Relaxed structures from a DFT study of Ir (Fm-3m); in uniaxial strain normal to (100)

They can include metastable forms, forms that only their symmetry keeps from distorting, and reference structures, such as a clean host or a free molecule. Many lattices were held, and may come from another functional.

The crystal (Ir), relaxed in r2SCAN with its uniaxial tensile strain held at 1.2% and no other strain:
{"group": "I4/mmm", "cell": {"a": 2.718, "c": 3.89}, "sites": [["Ir", "2a", 0, 0, 0]]}

The crystal (Ir), relaxed in r2SCAN with its uniaxial tensile strain held at 3% and no other strain:
{"group": "I4/mmm", "cell": {"a": 2.718, "c": 3.959}, "sites": [["Ir", "2a", 0, 0, 0]]}

The crystal (Ir), relaxed in r2SCAN with its uniaxial tensile strain held at 6% and no other strain:
{"group": "I4/mmm", "cell": {"a": 2.718, "c": 4.074}, "sites": [["Ir", "2a", 0, 0, 0]]}

The crystal (Ir), relaxed in r2SCAN with its uniaxial tensile strain held at 9% and no other strain:
{"group": "I4/mmm", "cell": {"a": 2.718, "c": 4.189}, "sites": [["Ir", "2a", 0, 0, 0]]}

The crystal (Ir), relaxed in r2SCAN with its uniaxial tensile strain held at 12% and no other strain:
{"group": "I4/mmm", "cell": {"a": 2.718, "c": 4.305}, "sites": [["Ir", "2a", 0, 0, 0]]}

The crystal (Ir), relaxed in r2SCAN with its uniaxial tensile strain held at 15% and no other strain:
{"group": "I4/mmm", "cell": {"a": 2.718, "c": 4.42}, "sites": [["Ir", "2a", 0, 0, 0]]}

The crystal (Ir), relaxed in r2SCAN with its uniaxial tensile strain held at 18% and no other strain:
{"group": "I4/mmm", "cell": {"a": 2.718, "c": 4.535}, "sites": [["Ir", "2a", 0, 0, 0]]}

The crystal (Ir), relaxed in r2SCAN with its uniaxial tensile strain held at 21% and no other strain:
{"group": "I4/mmm", "cell": {"a": 2.718, "c": 4.651}, "sites": [["Ir", "2a", 0, 0, 0]]}

The crystal (Ir), relaxed in r2SCAN with its uniaxial tensile strain held at 24% and no other strain:
{"group": "I4/mmm", "cell": {"a": 2.718, "c": 4.766}, "sites": [["Ir", "2a", 0, 0, 0]]}

The crystal (Ir), relaxed in r2SCAN with its uniaxial tensile strain held at 27% and no other strain:
{"group": "I4/mmm", "cell": {"a": 2.718, "c": 4.881}, "sites": [["Ir", "2a", 0, 0, 0]]}

The crystal (Ir), relaxed in r2SCAN with its uniaxial tensile strain held at 30% and no other strain:
{"group": "I4/mmm", "cell": {"a": 2.718, "c": 4.996}, "sites": [["Ir", "2a", 0, 0, 0]]}

The crystal (Ir), relaxed in PBEsol with its uniaxial tensile strain held at 1.2% and no other strain:
{"group": "I4/mmm", "cell": {"a": 2.708, "c": 3.876}, "sites": [["Ir", "2a", 0, 0, 0]]}

The crystal (Ir), relaxed in PBEsol with its uniaxial tensile strain held at 3% and no other strain:
{"group": "I4/mmm", "cell": {"a": 2.708, "c": 3.945}, "sites": [["Ir", "2a", 0, 0, 0]]}

The crystal (Ir), relaxed in PBEsol with its uniaxial tensile strain held at 6% and no other strain:
{"group": "I4/mmm", "cell": {"a": 2.708, "c": 4.059}, "sites": [["Ir", "2a", 0, 0, 0]]}

The crystal (Ir), relaxed in PBEsol with its uniaxial tensile strain held at 9% and no other strain:
{"group": "I4/mmm", "cell": {"a": 2.708, "c": 4.174}, "sites": [["Ir", "2a", 0, 0, 0]]}

The crystal (Ir), relaxed in PBEsol with its uniaxial tensile strain held at 12% and no other strain:
{"group": "I4/mmm", "cell": {"a": 2.708, "c": 4.289}, "sites": [["Ir", "2a", 0, 0, 0]]}

The crystal (Ir), relaxed in PBEsol with its uniaxial tensile strain held at 15% and no other strain:
{"group": "I4/mmm", "cell": {"a": 2.708, "c": 4.404}, "sites": [["Ir", "2a", 0, 0, 0]]}

The crystal (Ir), relaxed in PBEsol with its uniaxial tensile strain held at 18% and no other strain:
{"group": "I4/mmm", "cell": {"a": 2.708, "c": 4.519}, "sites": [["Ir", "2a", 0, 0, 0]]}

The crystal (Ir), relaxed in PBEsol with its uniaxial tensile strain held at 21% and no other strain:
{"group": "I4/mmm", "cell": {"a": 2.708, "c": 4.634}, "sites": [["Ir", "2a", 0, 0, 0]]}

The crystal (Ir), relaxed in PBEsol with its uniaxial tensile strain held at 24% and no other strain:
{"group": "I4/mmm", "cell": {"a": 2.708, "c": 4.749}, "sites": [["Ir", "2a", 0, 0, 0]]}

The crystal (Ir), relaxed in PBEsol with its uniaxial tensile strain held at 27% and no other strain:
{"group": "I4/mmm", "cell": {"a": 2.708, "c": 4.864}, "sites": [["Ir", "2a", 0, 0, 0]]}

The crystal (Ir), relaxed in PBEsol with its uniaxial tensile strain held at 30% and no other strain:
{"group": "I4/mmm", "cell": {"a": 2.708, "c": 4.979}, "sites": [["Ir", "2a", 0, 0, 0]]}

The crystal (Ir), relaxed in RPBE with its uniaxial tensile strain held at 1.2% and no other strain:
{"group": "I4/mmm", "cell": {"a": 2.747, "c": 3.932}, "sites": [["Ir", "2a", 0, 0, 0]]}

The crystal (Ir), relaxed in RPBE with its uniaxial tensile strain held at 3% and no other strain:
{"group": "I4/mmm", "cell": {"a": 2.747, "c": 4.002}, "sites": [["Ir", "2a", 0, 0, 0]]}

The crystal (Ir), relaxed in RPBE with its uniaxial tensile strain held at 6% and no other strain:
{"group": "I4/mmm", "cell": {"a": 2.747, "c": 4.119}, "sites": [["Ir", "2a", 0, 0, 0]]}

The crystal (Ir), relaxed in RPBE with its uniaxial tensile strain held at 9% and no other strain:
{"group": "I4/mmm", "cell": {"a": 2.747, "c": 4.235}, "sites": [["Ir", "2a", 0, 0, 0]]}

The crystal (Ir), relaxed in RPBE with its uniaxial tensile strain held at 12% and no other strain:
{"group": "I4/mmm", "cell": {"a": 2.747, "c": 4.352}, "sites": [["Ir", "2a", 0, 0, 0]]}

The crystal (Ir), relaxed in RPBE with its uniaxial tensile strain held at 15% and no other strain:
{"group": "I4/mmm", "cell": {"a": 2.747, "c": 4.468}, "sites": [["Ir", "2a", 0, 0, 0]]}

The crystal (Ir), relaxed in RPBE with its uniaxial tensile strain held at 18% and no other strain:
{"group": "I4/mmm", "cell": {"a": 2.747, "c": 4.585}, "sites": [["Ir", "2a", 0, 0, 0]]}

The crystal (Ir), relaxed in RPBE with its uniaxial tensile strain held at 21% and no other strain:
{"group": "I4/mmm", "cell": {"a": 2.747, "c": 4.701}, "sites": [["Ir", "2a", 0, 0, 0]]}

The crystal (Ir), relaxed in RPBE with its uniaxial tensile strain held at 24% and no other strain:
{"group": "I4/mmm", "cell": {"a": 2.747, "c": 4.818}, "sites": [["Ir", "2a", 0, 0, 0]]}

The crystal (Ir), relaxed in RPBE with its uniaxial tensile strain held at 27% and no other strain:
{"group": "I4/mmm", "cell": {"a": 2.747, "c": 4.934}, "sites": [["Ir", "2a", 0, 0, 0]]}

The crystal (Ir), relaxed in RPBE with its uniaxial tensile strain held at 30% and no other strain:
{"group": "I4/mmm", "cell": {"a": 2.747, "c": 5.051}, "sites": [["Ir", "2a", 0, 0, 0]]}
